Relaxed structures from a DFT study of interstitial Cu at the perfect screw dislocation in Ge (Fd-3m)

They can include metastable forms and reference structures, such as a clean host or a free molecule. Learned potentials proposed many of the starting structures, and made any amorphous part.

The defect in the dipole's cell (CuGe576, charge +3), relaxed in r2SCAN:
577
Lattice="21.2816 -19.7002 2.0054 20.7081 19.7002 -2.014 0 0 16.0607" pbc="T T T"
Ge 30.159 10.267 -1.025
Ge 27.83 9.487 -0.773
Ge 13.864 6.899 -0.661
Ge 13.871 9.358 -0.727
Ge 25.515 6.197 -0.563
Ge 16.187 10.2 -0.588
Ge 23.171 10.285 -0.573
Ge 16.189 12.662 -0.554
Ge 25.485 13.593 -0.612
Ge 18.55 6.136 -0.494
Ge 20.863 6.98 -0.482
Ge 20.854 9.442 -0.529
Ge 23.166 12.749 -0.52
Ge 18.501 13.503 -0.479
Ge 18.583 3.676 -0.344
Ge 18.482 15.963 -0.339
Ge 20.785 16.82 -0.319
Ge 20.723 19.277 -0.058
Ge 14.187 -0.472 0.048
Ge 16.445 0.378 -0.032
Ge 40.817 0.401 -0.003
Ge 5.838 0.473 0.08
Ge 30.083 0.539 0.321
Ge 25.759 -3.66 0.414
Ge 14.114 -2.937 0.377
Ge 5.716 2.922 0.373
Ge 36.099 3.623 0.392
Ge 33.795 2.728 0.481
Ge 28.079 -2.818 0.561
Ge 8.048 3.673 0.628
Cu 31.504 4.603 0.579
Ge 11.826 -6.292 0.747
Ge 11.833 -3.872 0.669
Ge 8.046 6.152 0.733
Ge 30.465 -6.973 0.871
Ge 31.322 7.05 0.919
Ge 31.36 9.51 0.94
Ge 10.361 9.418 1.009
Ge 9.469 -6.972 1.08
Ge 10.36 6.951 1.091
Ge 32.78 -6.175 1.228
Ge 28.962 6.304 1.245
Ge 12.697 10.188 1.235
Ge 32.779 -3.696 1.331
Ge 28.983 3.868 1.346
Ge 26.669 10.295 1.286
Ge 26.671 12.764 1.345
Ge 7.064 -2.771 1.434
Ge 12.75 2.799 1.402
Ge 15.048 6.104 1.394
Ge 17.361 9.398 1.436
Ge 24.344 9.474 1.419
Ge 15.015 13.476 1.442
Ge 15.068 3.641 1.549
Ge 22.036 6.168 1.532
Ge 17.367 6.937 1.488
Ge 24.35 7.012 1.456
Ge 19.676 10.239 1.478
Ge 19.669 12.7 1.524
Ge 21.981 13.544 1.511
Ge 4.751 -3.637 1.559
Ge 35.113 -2.95 1.583
Ge 26.69 2.91 1.581
Ge 10.753 -0.566 1.675
Ge 19.759 2.857 1.698
Ge 22.065 3.705 1.676
Ge 21.953 16.004 1.659
Ge 34.996 -0.502 1.872
Ge 26.635 0.447 1.916
Ge 17.539 -0.452 2.035
Ge 24.375 -0.399 1.995
Ge 2.294 0.439 1.983
Ge 12.969 0.371 1.964
Ge 19.841 0.4 1.984
Ge 37.311 0.367 1.979
Ge 6.975 -0.337 2.111
Ge 20.049 -16.843 2.273
Ge 22.351 -15.985 2.294
Ge 22.24 -3.697 2.306
Ge 17.596 -2.911 2.283
Ge 22.327 -13.524 2.438
Ge 19.96 -6.998 2.446
Ge 15.287 -3.75 2.386
Ge 24.546 -2.847 2.353
Ge 37.273 2.816 2.351
Ge 4.546 3.742 2.385
Ge 17.671 -12.764 2.481
Ge 24.64 -12.684 2.513
Ge 17.654 -10.3 2.534
Ge 24.639 -10.221 2.549
Ge 19.972 -9.461 2.491
Ge 15.305 -6.209 2.528
Ge 22.274 -6.157 2.456
Ge 15.354 -13.611 2.572
Ge 26.96 -6.921 2.623
Ge 10.623 -2.891 2.615
Ge 13.007 -9.488 2.736
Ge 26.955 -9.38 2.689
Ge 12.99 -7.036 2.743
Ge 29.315 -3.656 2.696
Ge 32.525 3.629 2.668
Ge 29.298 -6.129 2.817
Ge 9.201 3.01 2.761
Ge 32.541 6.138 2.834
Ge 9.102 0.601 3.047
Ge 30.095 0.584 2.96
Ge 30.165 10.276 3.029
Ge 33.984 -7.058 3.233
Ge 8.295 -6.125 3.161
Ge 11.548 6.113 3.168
Ge 8.312 -3.65 3.282
Ge 30.176 2.988 3.274
Ge 11.551 3.643 3.315
Ge 27.816 7.032 3.321
Ge 13.864 9.394 3.295
Ge 27.833 9.492 3.277
Ge 31.626 -2.902 3.362
Ge 13.871 6.928 3.361
Ge 16.189 10.207 3.428
Ge 23.167 10.277 3.442
Ge 25.48 13.58 3.392
Ge 18.542 6.128 3.519
Ge 25.503 6.201 3.468
Ge 20.857 6.972 3.53
Ge 20.851 9.435 3.484
Ge 16.183 12.667 3.461
Ge 23.163 12.739 3.492
Ge 18.496 13.51 3.538
Ge 36.287 -3.766 3.587
Ge 3.546 -2.836 3.625
Ge 16.26 2.817 3.614
Ge 25.54 3.742 3.596
Ge 38.592 -2.919 3.689
Ge 23.234 2.89 3.705
Ge 18.572 3.666 3.667
Ge 18.475 15.972 3.679
Ge 20.779 16.823 3.7
Ge 38.543 -0.46 3.932
Ge 27.963 -0.353 3.873
Ge 3.383 -0.391 3.982
Ge 21.004 -0.422 4.022
Ge 16.306 0.369 3.991
Ge 23.287 0.435 3.994
Ge 33.967 0.36 3.999
Ge 40.841 0.399 3.985
Ge 20.701 19.278 3.984
Ge 13.986 -0.488 4.098
Ge 5.638 0.461 4.061
Ge 23.526 -16.807 4.277
Ge 18.874 -16.03 4.315
Ge 18.765 -3.73 4.306
Ge 21.072 -2.879 4.284
Ge 31.757 -0.581 4.312
Ge 18.792 -6.191 4.447
Ge 25.746 -3.643 4.426
Ge 14.111 -2.937 4.391
Ge 5.715 2.924 4.389
Ge 36.084 3.648 4.415
Ge 18.843 -13.568 4.468
Ge 25.811 -13.5 4.523
Ge 21.157 -12.721 4.456
Ge 21.147 -10.257 4.501
Ge 23.465 -9.417 4.542
Ge 16.477 -7.027 4.524
Ge 23.458 -6.953 4.489
Ge 28.062 -2.787 4.546
Ge 14.178 -12.79 4.62
Ge 16.484 -9.49 4.558
Ge 25.777 -6.112 4.586
Ge 11.777 -3.684 4.646
Ge 33.771 2.79 4.57
Ge 28.131 -12.685 4.697
Ge 14.167 -10.331 4.7
Ge 28.132 -10.227 4.712
Ge 7.992 3.862 4.683
Ge 11.782 -6.164 4.752
Ge 8.002 6.281 4.763
Ge 30.47 -6.989 4.892
Ge 31.332 6.958 4.912
Ge 30.46 -9.449 4.966
Ge 10.366 9.427 5.026
Ge 31.355 9.425 4.966
Ge 9.463 -6.956 5.111
Ge 10.356 6.966 5.1
Ge 32.824 -6.304 5.227
Ge 32.835 -3.884 5.307
Ge 29.022 6.151 5.264
Ge 12.694 10.205 5.28
Ge 26.651 10.322 5.305
Ge 7.073 -2.813 5.416
Ge 12.761 2.759 5.449
Ge 29.021 3.672 5.39
Ge 15.047 6.088 5.407
Ge 17.361 9.395 5.45
Ge 24.338 9.474 5.437
Ge 26.654 12.778 5.366
Ge 17.366 6.931 5.505
Ge 24.335 7.011 5.479
Ge 19.678 10.237 5.492
Ge 19.674 12.701 5.535
Ge 15.016 13.476 5.463
Ge 21.988 13.548 5.524
Ge 4.756 -3.658 5.56
Ge 35.113 -2.945 5.593
Ge 26.695 2.913 5.615
Ge 15.076 3.62 5.569
Ge 22.024 6.17 5.55
Ge 9.069 0.553 5.688
Ge 19.75 2.857 5.709
Ge 22.056 3.709 5.689
Ge 21.964 16.01 5.67
Ge 35.192 -0.479 5.916
Ge 26.831 0.465 5.902
Ge 17.534 -0.457 6.001
Ge 6.855 -0.385 5.976
Ge 24.512 -0.393 6.006
Ge 19.817 0.399 5.972
Ge 37.449 0.37 5.999
Ge 12.849 0.325 6.129
Ge 2.29 0.436 6.051
Ge 20.055 -16.846 6.285
Ge 22.358 -15.994 6.306
Ge 22.25 -3.688 6.326
Ge 17.586 -2.913 6.289
Ge 15.281 -3.758 6.404
Ge 24.562 -2.84 6.38
Ge 37.284 2.815 6.355
Ge 4.545 3.742 6.398
Ge 22.333 -13.533 6.452
Ge 17.664 -12.755 6.497
Ge 24.646 -12.691 6.528
Ge 19.974 -9.454 6.509
Ge 19.964 -6.991 6.465
Ge 15.301 -6.219 6.536
Ge 22.281 -6.15 6.474
Ge 15.345 -13.593 6.6
Ge 17.656 -10.293 6.552
Ge 24.638 -10.23 6.563
Ge 26.954 -6.951 6.632
Ge 9.2 2.877 6.629
Ge 12.98 -9.496 6.725
Ge 26.962 -9.417 6.697
Ge 12.978 -7.034 6.708
Ge 29.274 -3.667 6.68
Ge 32.503 3.642 6.696
Ge 29.277 -6.137 6.825
Ge 10.625 -3.019 6.778
Ge 32.527 6.116 6.838
Ge 31.725 -0.625 6.95
Ge 30.168 10.257 7.03
Ge 10.721 -0.61 7.062
Ge 8.274 -6.121 7.19
Ge 31.625 -3.035 7.23
Ge 11.527 6.107 7.175
Ge 33.978 -7.038 7.299
Ge 8.273 -3.652 7.331
Ge 11.51 3.634 7.297
Ge 27.824 7.034 7.267
Ge 13.871 9.358 7.303
Ge 27.833 9.486 7.259
Ge 30.2 2.874 7.396
Ge 13.865 6.899 7.369
Ge 16.187 10.2 7.442
Ge 25.484 13.594 7.421
Ge 18.549 6.136 7.539
Ge 25.513 6.195 7.472
Ge 20.854 9.442 7.502
Ge 23.171 10.285 7.46
Ge 16.188 12.662 7.475
Ge 23.166 12.749 7.511
Ge 36.285 -3.767 7.594
Ge 3.567 -2.839 7.631
Ge 16.279 2.824 7.641
Ge 25.526 3.735 7.617
Ge 20.861 6.979 7.551
Ge 18.501 13.503 7.551
Ge 38.587 -2.917 7.712
Ge 23.221 2.89 7.715
Ge 18.585 3.676 7.688
Ge 18.481 15.963 7.69
Ge 20.784 16.82 7.71
Ge 33.856 0.313 7.868
Ge 38.539 -0.463 7.997
Ge 3.522 -0.391 8.004
Ge 20.98 -0.422 8.011
Ge 27.855 -0.393 8.033
Ge 16.445 0.377 7.999
Ge 23.281 0.431 7.96
Ge 40.818 0.401 8.026
Ge 20.723 19.277 7.972
Ge 14.187 -0.473 8.078
Ge 5.839 0.473 8.111
Ge 23.523 -16.805 8.301
Ge 18.877 -16.023 8.323
Ge 18.757 -3.725 8.318
Ge 21.063 -2.878 8.295
Ge 30.072 0.545 8.319
Ge 25.756 -3.663 8.445
Ge 14.113 -2.938 8.408
Ge 5.717 2.922 8.403
Ge 36.08 3.622 8.42
Ge 18.846 -13.563 8.478
Ge 25.814 -13.499 8.547
Ge 21.159 -12.72 8.465
Ge 21.149 -10.259 8.514
Ge 16.468 -7.027 8.54
Ge 23.457 -6.958 8.505
Ge 18.784 -6.188 8.462
Ge 33.768 2.749 8.526
Ge 14.151 -12.774 8.646
Ge 16.477 -9.489 8.575
Ge 23.465 -9.42 8.555
Ge 25.776 -6.126 8.599
Ge 28.074 -2.821 8.592
Ge 14.149 -10.305 8.711
Ge 11.833 -3.873 8.699
Ge 8.048 3.673 8.659
Ge 28.125 -12.664 8.763
Ge 28.129 -10.211 8.757
Ge 11.825 -6.294 8.78
Ge 8.046 6.152 8.763
Ge 30.465 -6.974 8.902
Ge 31.349 6.976 8.914
Ge 30.465 -9.441 8.983
Ge 10.361 9.417 9.04
Ge 31.359 9.437 8.982
Ge 9.47 -6.981 9.115
Ge 10.36 6.951 9.121
Ge 32.78 -6.177 9.259
Ge 28.985 3.859 9.337
Ge 28.997 6.279 9.253
Ge 12.697 10.188 9.266
Ge 26.672 10.294 9.316
Ge 32.78 -3.698 9.361
Ge 12.75 2.798 9.432
Ge 15.047 6.104 9.425
Ge 26.672 12.763 9.376
Ge 7.064 -2.772 9.466
Ge 17.365 6.938 9.519
Ge 24.351 7.011 9.489
Ge 17.36 9.399 9.466
Ge 24.347 9.474 9.45
Ge 19.675 10.24 9.508
Ge 15.015 13.475 9.472
Ge 21.98 13.545 9.541
Ge 4.75 -3.637 9.59
Ge 35.115 -2.957 9.607
Ge 26.708 2.917 9.62
Ge 15.068 3.641 9.579
Ge 22.037 6.168 9.565
Ge 19.668 12.701 9.554
Ge 10.753 -0.567 9.706
Ge 19.758 2.856 9.731
Ge 22.064 3.705 9.711
Ge 21.952 16.004 9.69
Ge 35.003 -0.511 9.885
Ge 26.636 0.452 9.947
Ge 24.378 -0.399 10.027
Ge 2.294 0.439 10.013
Ge 12.969 0.371 9.994
Ge 19.841 0.4 10.016
Ge 37.314 0.365 10.006
Ge 17.539 -0.452 10.067
Ge 6.975 -0.337 10.142
Ge 20.05 -16.842 10.298
Ge 22.352 -15.984 10.322
Ge 22.239 -3.697 10.337
Ge 17.595 -2.912 10.314
Ge 15.286 -3.753 10.416
Ge 24.545 -2.846 10.383
Ge 37.28 2.816 10.365
Ge 4.546 3.742 10.415
Ge 22.327 -13.524 10.467
Ge 17.661 -12.766 10.509
Ge 24.64 -12.684 10.543
Ge 19.97 -9.461 10.521
Ge 19.959 -6.998 10.476
Ge 22.273 -6.158 10.486
Ge 15.341 -13.609 10.598
Ge 17.653 -10.302 10.564
Ge 24.639 -10.222 10.579
Ge 15.302 -6.212 10.559
Ge 10.623 -2.891 10.646
Ge 32.54 3.644 10.646
Ge 26.955 -9.38 10.719
Ge 26.96 -6.922 10.653
Ge 29.314 -3.658 10.725
Ge 12.987 -9.495 10.768
Ge 12.988 -7.044 10.774
Ge 29.298 -6.131 10.847
Ge 9.2 3.009 10.792
Ge 32.551 6.112 10.833
Ge 30.102 0.589 10.96
Ge 30.174 10.268 11.046
Ge 9.102 0.6 11.077
Ge 8.297 -6.128 11.193
Ge 11.547 6.113 11.199
Ge 33.984 -7.059 11.264
Ge 8.313 -3.652 11.313
Ge 30.201 2.998 11.251
Ge 11.551 3.643 11.345
Ge 27.839 7.025 11.319
Ge 13.864 9.394 11.325
Ge 27.842 9.486 11.303
Ge 31.625 -2.903 11.391
Ge 13.87 6.928 11.392
Ge 25.48 13.58 11.421
Ge 18.542 6.129 11.55
Ge 25.52 6.201 11.492
Ge 20.851 9.435 11.514
Ge 16.188 10.208 11.458
Ge 23.167 10.277 11.471
Ge 16.183 12.668 11.492
Ge 23.163 12.74 11.522
Ge 36.287 -3.767 11.615
Ge 16.259 2.817 11.645
Ge 25.546 3.741 11.623
Ge 20.857 6.973 11.56
Ge 18.496 13.511 11.569
Ge 38.592 -2.919 11.719
Ge 3.545 -2.835 11.656
Ge 23.239 2.892 11.739
Ge 18.57 3.666 11.699
Ge 18.474 15.972 11.71
Ge 20.778 16.824 11.731
Ge 27.975 -0.348 11.895
Ge 38.544 -0.46 11.961
Ge 3.382 -0.391 12.013
Ge 33.982 0.325 12.015
Ge 16.306 0.369 12.021
Ge 23.291 0.436 12.024
Ge 40.841 0.399 12.015
Ge 20.7 19.279 12.016
Ge 13.986 -0.488 12.129
Ge 21.007 -0.421 12.053
Ge 5.638 0.462 12.091
Ge 23.525 -16.807 12.306
Ge 18.878 -16.029 12.339
Ge 18.767 -3.729 12.337
Ge 21.073 -2.878 12.315
Ge 31.755 -0.577 12.327
Ge 14.11 -2.938 12.421
Ge 5.714 2.925 12.419
Ge 36.112 3.647 12.438
Ge 18.842 -13.567 12.493
Ge 21.156 -12.72 12.484
Ge 21.148 -10.257 12.53
Ge 23.458 -6.952 12.518
Ge 18.793 -6.19 12.477
Ge 25.748 -3.641 12.455
Ge 33.817 2.76 12.478
Ge 25.811 -13.5 12.553
Ge 16.485 -9.488 12.587
Ge 23.465 -9.416 12.572
Ge 16.478 -7.026 12.553
Ge 25.778 -6.11 12.616
Ge 28.064 -2.783 12.573
Ge 14.172 -12.786 12.654
Ge 28.131 -12.685 12.727
Ge 14.169 -10.329 12.724
Ge 28.132 -10.228 12.742
Ge 11.777 -3.686 12.676
Ge 7.992 3.861 12.713
Ge 11.782 -6.166 12.78
Ge 8.002 6.281 12.794
Ge 30.47 -6.989 12.923
Ge 31.345 6.952 12.907
Ge 30.46 -9.45 12.997
Ge 31.361 9.421 12.988
Ge 9.466 -6.964 13.14
Ge 10.355 6.966 13.131
Ge 10.365 9.427 13.056
Ge 32.824 -6.304 13.258
Ge 32.835 -3.884 13.337
Ge 29.035 6.162 13.28
Ge 12.694 10.206 13.311
Ge 26.653 10.317 13.327
Ge 7.073 -2.812 13.445
Ge 29.049 3.69 13.378
Ge 15.046 6.088 13.437
Ge 26.655 12.775 13.394
Ge 12.76 2.759 13.479
Ge 17.365 6.931 13.535
Ge 24.342 7.012 13.501
Ge 17.361 9.396 13.48
Ge 24.339 9.474 13.465
Ge 19.678 10.238 13.522
Ge 15.016 13.476 13.496
Ge 4.756 -3.659 13.591
Ge 35.115 -2.955 13.626
Ge 26.72 2.916 13.635
Ge 15.075 3.62 13.599
Ge 22.029 6.171 13.578
Ge 19.673 12.701 13.565
Ge 21.988 13.548 13.554
Ge 9.069 0.553 13.719
Ge 19.75 2.858 13.74
Ge 22.056 3.71 13.718
Ge 21.963 16.011 13.7
Ge 35.197 -0.492 13.944
Ge 26.843 0.467 13.926
Ge 17.534 -0.456 14.031
Ge 6.855 -0.385 14.006
Ge 24.52 -0.389 14.035
Ge 19.817 0.4 14.002
Ge 37.452 0.366 14.03
Ge 2.289 0.436 14.082
Ge 12.849 0.325 14.159
Ge 20.055 -16.846 14.312
Ge 22.358 -15.994 14.336
Ge 17.587 -2.913 14.319
Ge 15.281 -3.758 14.434
Ge 22.253 -3.685 14.356
Ge 24.566 -2.837 14.409
Ge 37.294 2.81 14.384
Ge 4.544 3.742 14.429
Ge 22.333 -13.532 14.48
Ge 17.671 -12.754 14.526
Ge 19.976 -9.452 14.539
Ge 19.966 -6.99 14.495
Ge 22.282 -6.148 14.504
Ge 15.353 -13.593 14.62
Ge 24.646 -12.69 14.558
Ge 17.659 -10.292 14.58
Ge 24.638 -10.23 14.593
Ge 15.302 -6.218 14.565
Ge 32.6 3.571 14.614
Ge 12.984 -9.494 14.749
Ge 26.962 -9.416 14.727
Ge 12.979 -7.032 14.737
Ge 26.954 -6.95 14.662
Ge 29.273 -3.666 14.708
Ge 9.2 2.877 14.66
Ge 10.625 -3.019 14.808
Ge 32.561 6.097 14.819
Ge 29.277 -6.137 14.855
Ge 31.719 -0.623 14.972
Ge 10.721 -0.61 15.093
Ge 8.274 -6.119 15.213
Ge 11.527 6.107 15.206
Ge 33.978 -7.038 15.33
Ge 31.623 -3.034 15.259
Ge 11.509 3.634 15.328
Ge 27.827 7.035 15.284
Ge 8.273 -3.65 15.359
Ge 30.228 2.846 15.388
Ge 36.285 -3.767 15.631
Ge 25.533 3.738 15.631
Ge 38.586 -2.917 15.745
Ge 3.567 -2.839 15.661
Ge 16.278 2.825 15.671
Ge 23.226 2.891 15.741
Ge 33.855 0.287 15.897
Ge 38.538 -0.463 16.031
Ge 3.522 -0.39 16.035
Ge 20.982 -0.421 16.039
Ge 23.284 0.432 15.988
Ge 27.861 -0.387 16.062
Ge 23.521 -16.805 16.332
Ge 18.758 -3.723 16.348
Ge 21.065 -2.877 16.325
Ge 18.884 -16.023 16.355
Ge 18.849 -13.564 16.507
Ge 21.161 -12.72 16.496
Ge 21.15 -10.258 16.544
Ge 23.459 -6.956 16.535
Ge 18.786 -6.187 16.492
Ge 25.813 -13.499 16.578
Ge 16.482 -9.488 16.603
Ge 23.466 -9.419 16.586
Ge 16.469 -7.026 16.569
Ge 25.778 -6.123 16.629
Ge 14.18 -12.774 16.679
Ge 14.154 -10.303 16.734
Ge 28.125 -12.664 16.793
Ge 28.129 -10.21 16.787
Ge 30.465 -9.44 17.013
